Relaxed structures from a DFT study of cyclo[CH(SiI3)CHCHCHCH] adsorbed on Ni/Si-terminated NiSi(111)

They can include metastable forms and reference structures, such as a clean host or a free molecule. Learned potentials proposed many of the starting structures, and made any amorphous part.

A slab (C5H5I3Ni42Si49), relaxed in rev-vdW-DF2 with the first 51 atoms held:
104
Lattice="12.2077 0 0 -3.6401 9.4845 0 0 0 27.5" pbc="T T F"
Si 10.925 0.632 6
Si 5.643 3.794 6
Si 0.36 6.955 6
Ni 10.224 2.833 6.214
Ni 4.942 5.995 6.214
Ni -0.341 9.156 6.214
Si 5.426 0.475 6.349
Si 0.144 3.637 6.349
Si 7.069 6.798 6.349
Si 1.746 1.488 6.425
Si 8.671 4.65 6.425
Si 3.389 7.811 6.425
Ni 3.874 2.291 6.56
Ni -1.409 5.453 6.56
Ni 5.516 8.614 6.56
Si 8.455 1.331 6.774
Si 3.172 4.492 6.774
Si -2.11 7.654 6.774
Ni 6.365 2.25 7.511
Ni 1.083 5.412 7.511
Ni 8.008 8.573 7.511
Ni -0.119 1.743 7.78
Ni 6.806 4.905 7.78
Ni 1.523 8.066 7.78
Si 9.998 2.662 8.517
Si 4.716 5.824 8.517
Si -0.567 8.985 8.517
Ni 2.372 1.702 8.731
Ni 9.297 4.863 8.731
Ni 4.015 8.025 8.731
Si 6.102 0.357 8.942
Si 4.499 2.505 8.866
Si 0.82 3.518 8.942
Si -0.783 5.667 8.866
Si 7.745 6.68 8.942
Si 6.142 8.828 8.866
Ni 8.229 1.16 9.077
Ni 2.947 4.321 9.077
Ni -2.336 7.483 9.077
Si 0.603 0.2 9.291
Si 7.528 3.361 9.291
Si 2.246 6.522 9.291
Ni 10.721 1.119 10.028
Ni 5.438 4.28 10.028
Ni 0.156 7.441 10.028
Ni 4.236 0.612 10.296
Ni -1.046 3.773 10.296
Ni 5.879 6.934 10.296
Si 2.147 1.531 11.033
Si 9.072 4.692 11.033
Si 3.789 7.854 11.033
Ni 6.729 0.567 11.22
Ni 1.437 3.731 11.233
Ni 8.365 6.88 11.242
Si 8.852 1.364 11.409
Si 3.58 4.506 11.415
Si -1.706 7.675 11.415
Si 6.808 8.694 11.445
Si 5.181 2.367 11.487
Si -0.106 5.545 11.46
Ni 0.386 0.009 11.565
Ni 7.318 3.184 11.588
Ni 2.028 6.336 11.573
Si -0.295 2.225 11.8
Si 6.583 5.396 11.78
Si 1.343 8.558 11.795
Ni 4.457 6.306 12.548
Ni -0.778 9.46 12.532
Ni 9.725 3.117 12.635
Ni 3.289 2.615 12.844
Ni -2.007 5.783 12.831
Ni 4.941 8.938 12.842
Si 6.577 0.323 13.632
Si 1.264 3.469 13.621
Si 8.166 6.548 13.63
Ni 7.412 8.801 13.645
Ni 5.764 2.564 13.701
Ni 0.448 5.715 13.669
Si 0.971 0.016 13.917
Si 2.571 6.411 13.942
Si 9.598 1.148 14.011
Ni -0.436 1.838 14.027
Si 7.865 3.473 14.044
Si 4.166 4.396 14.04
Ni 6.313 5.105 13.956
Si -1.055 7.555 14.022
Ni 1.14 8.211 13.983
Si 4.236 0.937 14.214
Si -1.089 4.13 14.209
Si 5.822 7.294 14.225
C 9.309 1.794 15.789
C 10.765 2.243 15.889
C 8.442 3.062 15.863
C 10.753 3.759 16.043
H 9.067 5.172 16.015
H 7.504 2.912 16.421
C 9.332 4.179 16.44
H 9.03 1.001 16.501
H 11.407 1.663 16.562
H -0.641 4.157 16.668
Si 9.093 4.495 18.288
I 6.732 5.132 18.63
I -1.651 6.388 18.897
I 9.657 2.507 19.628

A slab (C5H5I3Ni42Si49), relaxed in rev-vdW-DF2 with the first 51 atoms held:
104
Lattice="12.2077 0 0 -3.6401 9.4845 0 0 0 27.5" pbc="T T F"
Si 10.925 0.632 6
Si 5.643 3.794 6
Si 0.36 6.955 6
Ni 10.224 2.833 6.214
Ni 4.942 5.995 6.214
Ni -0.341 9.156 6.214
Si 5.426 0.475 6.349
Si 0.144 3.637 6.349
Si 7.069 6.798 6.349
Si 1.746 1.488 6.425
Si 8.671 4.65 6.425
Si 3.389 7.811 6.425
Ni 3.874 2.291 6.56
Ni -1.409 5.453 6.56
Ni 5.516 8.614 6.56
Si 8.455 1.331 6.774
Si 3.172 4.492 6.774
Si -2.11 7.654 6.774
Ni 6.365 2.25 7.511
Ni 1.083 5.412 7.511
Ni 8.008 8.573 7.511
Ni -0.119 1.743 7.78
Ni 6.806 4.905 7.78
Ni 1.523 8.066 7.78
Si 9.998 2.662 8.517
Si 4.716 5.824 8.517
Si -0.567 8.985 8.517
Ni 2.372 1.702 8.731
Ni 9.297 4.863 8.731
Ni 4.015 8.025 8.731
Si 6.102 0.357 8.942
Si 4.499 2.505 8.866
Si 0.82 3.518 8.942
Si -0.783 5.667 8.866
Si 7.745 6.68 8.942
Si 6.142 8.828 8.866
Ni 8.229 1.16 9.077
Ni 2.947 4.321 9.077
Ni -2.336 7.483 9.077
Si 0.603 0.2 9.291
Si 7.528 3.361 9.291
Si 2.246 6.522 9.291
Ni 10.721 1.119 10.028
Ni 5.438 4.28 10.028
Ni 0.156 7.441 10.028
Ni 4.236 0.612 10.296
Ni -1.046 3.773 10.296
Ni 5.879 6.934 10.296
Si 2.147 1.531 11.033
Si 9.072 4.692 11.033
Si 3.789 7.854 11.033
Ni 6.729 0.567 11.22
Ni 1.437 3.731 11.233
Ni 8.365 6.88 11.242
Si 8.852 1.364 11.409
Si 3.58 4.506 11.415
Si -1.706 7.675 11.415
Si 6.808 8.694 11.445
Si 5.181 2.367 11.487
Si -0.106 5.545 11.46
Ni 0.386 0.009 11.565
Ni 7.318 3.184 11.587
Ni 2.028 6.336 11.573
Si -0.295 2.225 11.8
Si 6.583 5.396 11.78
Si 1.343 8.558 11.795
Ni 4.457 6.306 12.547
Ni -0.779 9.46 12.532
Ni 9.725 3.117 12.635
Ni 3.288 2.615 12.845
Ni -2.008 5.784 12.831
Ni 4.94 8.939 12.841
Si 6.577 0.323 13.631
Si 1.263 3.469 13.621
Si 8.166 6.548 13.63
Ni 7.412 8.802 13.645
Ni 5.764 2.564 13.701
Ni 0.447 5.716 13.67
Si 0.97 0.017 13.917
Si 2.57 6.411 13.942
Si 9.598 1.148 14.01
Ni -0.437 1.839 14.027
Si 7.865 3.473 14.044
Si 4.165 4.396 14.04
Ni 6.313 5.105 13.955
Si -1.056 7.555 14.022
Ni 1.14 8.211 13.983
Si 4.236 0.938 14.214
Si -1.091 4.131 14.21
Si 5.822 7.294 14.225
C 9.307 1.793 15.788
C 10.763 2.244 15.889
C 8.439 3.06 15.862
C 10.749 3.759 16.043
H 9.062 5.171 16.02
H 7.501 2.908 16.419
C 9.328 4.177 16.442
H 9.03 0.999 16.5
H 11.405 1.664 16.561
H -0.645 4.158 16.669
Si 9.089 4.485 18.291
I 6.727 5.113 18.639
I -1.657 6.376 18.909
I 9.657 2.491 19.62

A slab (C5H5I3Ni42Si49), relaxed in rev-vdW-DF2 with the first 51 atoms held:
104
Lattice="12.2077 0 0 -3.6401 9.4845 0 0 0 27.5" pbc="T T F"
Si 10.925 0.632 6
Si 5.643 3.794 6
Si 0.36 6.955 6
Ni 10.224 2.833 6.214
Ni 4.942 5.995 6.214
Ni -0.341 9.156 6.214
Si 5.426 0.475 6.349
Si 0.144 3.637 6.349
Si 7.069 6.798 6.349
Si 1.746 1.488 6.425
Si 8.671 4.65 6.425
Si 3.389 7.811 6.425
Ni 3.874 2.291 6.56
Ni -1.409 5.453 6.56
Ni 5.516 8.614 6.56
Si 8.455 1.331 6.774
Si 3.172 4.492 6.774
Si -2.11 7.654 6.774
Ni 6.365 2.25 7.511
Ni 1.083 5.412 7.511
Ni 8.008 8.573 7.511
Ni -0.119 1.743 7.78
Ni 6.806 4.905 7.78
Ni 1.523 8.066 7.78
Si 9.998 2.662 8.517
Si 4.716 5.824 8.517
Si -0.567 8.985 8.517
Ni 2.372 1.702 8.731
Ni 9.297 4.863 8.731
Ni 4.015 8.025 8.731
Si 6.102 0.357 8.942
Si 4.499 2.505 8.866
Si 0.82 3.518 8.942
Si -0.783 5.667 8.866
Si 7.745 6.68 8.942
Si 6.142 8.828 8.866
Ni 8.229 1.16 9.077
Ni 2.947 4.321 9.077
Ni -2.336 7.483 9.077
Si 0.603 0.2 9.291
Si 7.528 3.361 9.291
Si 2.246 6.522 9.291
Ni 10.721 1.119 10.028
Ni 5.438 4.28 10.028
Ni 0.156 7.441 10.028
Ni 4.236 0.612 10.296
Ni -1.046 3.773 10.296
Ni 5.879 6.934 10.296
Si 2.147 1.531 11.033
Si 9.072 4.692 11.033
Si 3.789 7.854 11.033
Ni 6.708 0.564 11.24
Ni 8.372 6.886 11.222
Ni 1.423 3.717 11.251
Si 8.859 1.349 11.418
Si 3.57 4.504 11.403
Si -0.142 5.536 11.446
Si -1.705 7.695 11.407
Si 5.163 2.385 11.465
Ni 2.023 6.312 11.542
Si 6.799 8.682 11.517
Ni -3.273 9.474 11.513
Ni 7.302 3.175 11.585
Si -0.348 2.217 11.807
Si 6.628 5.396 11.793
Si 1.328 8.533 11.844
Ni 4.517 6.293 12.496
Ni 9.745 3.158 12.559
Ni -0.832 9.434 12.709
Ni 3.256 2.642 12.836
Ni -1.998 5.83 12.879
Ni 4.907 8.95 12.874
Si 6.516 0.354 13.607
Si 1.24 3.435 13.649
Ni 0.479 5.683 13.624
Si 8.196 6.67 13.643
Ni 5.702 2.556 13.696
Si 0.828 0.325 13.75
Ni 7.343 8.895 13.756
Si 2.637 6.323 13.871
Ni -0.622 1.99 14.025
Si 7.838 3.234 13.958
Si 4.23 4.412 14.029
Ni 6.429 5.049 13.986
Si 9.428 1.265 14.05
Si -1.049 7.536 14.081
Ni 1.249 8.174 14.11
Si -1.116 4.182 14.242
Si 4.113 1.038 14.273
Si 5.822 7.24 14.258
H 1.653 0.391 15.763
C -1.003 7.9 15.998
C 3.83 0.579 16.124
C 0.491 7.692 16.139
C 1.163 8.903 16.194
H 0.926 6.726 16.394
C -1.181 9.388 16.364
H 2.203 9.024 16.5
H -1.625 7.196 16.573
H 4.059 1.413 16.806
Si 1.747 0.2 18.091
I 8.135 8.54 18.166
I 1.425 2.641 18.293
I -0.393 8.849 19.853
